Relaxed structures from a DFT study of a free-standing (010) film of 6 cation layers cut from antipolar orthorhombic (Pbca) ZrO2; indexed on a 10.1 × 5.3 × 5.1 Å cell, with 2 H2O taken up on each face per 51 Å² cell

They can include metastable forms, forms that only their symmetry keeps from distorting, and reference structures, such as a clean host or a free molecule. Many lattices were held, and may come from another functional. Learned potentials proposed many of the starting structures, and made any amorphous part.

A film (8 H, 52 O and 24 Zr atoms), relaxed in r2SCAN+rVV10:
84
Lattice="5.0853 0 0 0 10.0684 0 0 0 30.8" pbc="T T F"
H 0.619 4.117 7.016
H 3.337 5.772 7.244
H 4.179 0.91 7.266
H 1.617 8.847 7.344
O 4.868 0.324 7.61
O 2.626 5.24 7.619
O 2.308 9.445 7.673
O 0.125 4.452 7.77
O 2.493 2.317 7.86
O 0.182 7.512 7.91
Zr 3.961 8.749 8.784
Zr 1.362 1.059 8.885
Zr 3.554 3.648 8.89
Zr 1.134 6.089 8.929
O 2.88 7.204 9.522
O 4.806 2.184 9.595
O 2.417 4.832 10.214
O 4.954 4.861 10.173
O 0.062 9.803 10.18
O 2.606 9.924 10.151
O 2.217 2.325 10.554
O 0.437 7.245 10.681
Zr 3.877 1.142 11.247
Zr 3.738 6.194 11.263
Zr 1.193 3.847 11.625
Zr 1.317 8.871 11.62
O 3.163 7.96 12.134
O 4.47 2.896 12.164
O 0.061 0.213 12.69
O 2.468 5.247 12.706
O 2.596 0.253 12.838
O 5.016 5.277 12.846
O 1.894 2.888 13.367
O 0.644 7.94 13.4
Zr 3.773 3.867 13.906
Zr 3.837 8.906 13.905
Zr 1.277 1.153 14.265
Zr 1.249 6.19 14.269
O 3.175 7.152 14.743
O 4.45 2.122 14.763
O 2.521 4.798 15.444
O 5.064 4.798 15.355
O 0.003 9.833 15.445
O 2.545 9.833 15.354
O 1.908 2.121 16.037
O 0.632 7.152 16.056
Zr 3.82 1.151 16.534
Zr 3.792 6.187 16.531
Zr 1.231 3.865 16.894
Zr 1.295 8.905 16.895
O 4.438 2.885 17.433
O 3.187 7.937 17.4
O 0.053 0.251 17.962
O 2.473 5.274 17.954
O 2.604 0.21 18.11
O 5.011 5.246 18.093
O 1.928 2.891 18.634
O 0.621 7.959 18.666
Zr 3.734 3.845 19.173
Zr 3.859 8.867 19.18
Zr 1.195 6.192 19.537
Zr 1.335 1.138 19.554
O 2.983 7.238 20.115
O 4.763 2.325 20.249
O 4.957 4.831 20.584
O 2.409 4.857 20.625
O 2.603 9.796 20.62
O 0.062 9.921 20.65
O 2.265 2.18 21.202
O 0.339 7.2 21.28
Zr 3.904 1.054 21.916
Zr 1.007 3.641 21.905
Zr 3.675 6.083 21.87
Zr 1.415 8.747 22.019
O 5.038 2.309 22.941
O 2.728 7.511 22.887
O 2.664 4.447 23.026
O 4.848 9.44 23.13
O 2.321 0.324 23.189
O 0.08 5.231 23.178
H 4.154 8.838 23.449
H 1.632 0.912 23.531
H 0.792 5.76 23.555
H 3.155 4.116 23.784

A film (8 H, 52 O and 24 Zr atoms), relaxed in r2SCAN+rVV10:
84
Lattice="5.0853 0 0 0 10.0684 0 0 0 30.8" pbc="T T F"
H 0.633 4.141 7.016
H 3.352 5.793 7.245
H 4.192 0.934 7.267
H 1.628 8.867 7.346
O 4.88 0.347 7.612
O 2.64 5.261 7.621
O 2.322 9.467 7.67
O 0.14 4.474 7.772
O 2.506 2.339 7.861
O 0.199 7.536 7.915
Zr 3.972 8.772 8.783
Zr 1.376 1.08 8.886
Zr 3.569 3.669 8.89
Zr 1.149 6.111 8.931
O 2.897 7.224 9.522
O 4.82 2.204 9.597
O 2.432 4.851 10.215
O 4.969 4.88 10.174
O 0.075 9.82 10.181
O 2.619 9.943 10.151
O 2.231 2.342 10.556
O 0.455 7.261 10.686
Zr 3.892 1.159 11.248
Zr 3.753 6.211 11.265
Zr 1.207 3.863 11.625
Zr 1.331 8.887 11.621
O 3.178 7.978 12.135
O 4.485 2.912 12.165
O 0.076 0.23 12.691
O 2.483 5.264 12.707
O 2.611 0.27 12.838
O 5.03 5.294 12.847
O 1.909 2.904 13.368
O 0.66 7.956 13.401
Zr 3.788 3.883 13.907
Zr 3.852 8.923 13.906
Zr 1.293 1.169 14.266
Zr 1.264 6.205 14.27
O 3.19 7.169 14.744
O 4.466 2.139 14.763
O 2.537 4.816 15.445
O 5.079 4.816 15.356
O 0.018 9.85 15.446
O 2.561 9.851 15.355
O 1.924 2.139 16.038
O 0.648 7.169 16.057
Zr 3.836 1.17 16.535
Zr 3.808 6.206 16.531
Zr 1.247 3.883 16.895
Zr 1.311 8.923 16.895
O 4.454 2.905 17.433
O 3.204 7.957 17.4
O 0.07 0.27 17.962
O 2.489 5.294 17.954
O 2.62 0.23 18.11
O 5.028 5.265 18.094
O 1.945 2.913 18.636
O 0.638 7.979 18.666
Zr 3.752 3.864 19.176
Zr 3.876 8.888 19.18
Zr 1.213 6.212 19.537
Zr 1.352 1.16 19.553
O 3.001 7.261 20.115
O 4.777 2.343 20.245
O 2.43 4.881 20.627
O 4.977 4.852 20.586
O 2.621 9.821 20.62
O 0.079 9.944 20.65
O 2.281 2.205 21.204
O 0.358 7.224 21.28
Zr 3.922 1.081 21.915
Zr 1.029 3.67 21.91
Zr 3.695 6.112 21.87
Zr 1.433 8.773 22.018
O 5.053 2.339 22.94
O 2.746 7.537 22.887
O 2.686 4.475 23.029
O 4.868 9.469 23.131
O 2.342 0.348 23.19
O 0.101 5.261 23.18
H 1.653 0.934 23.534
H 4.175 8.868 23.454
H 0.812 5.792 23.557
H 3.179 4.141 23.784
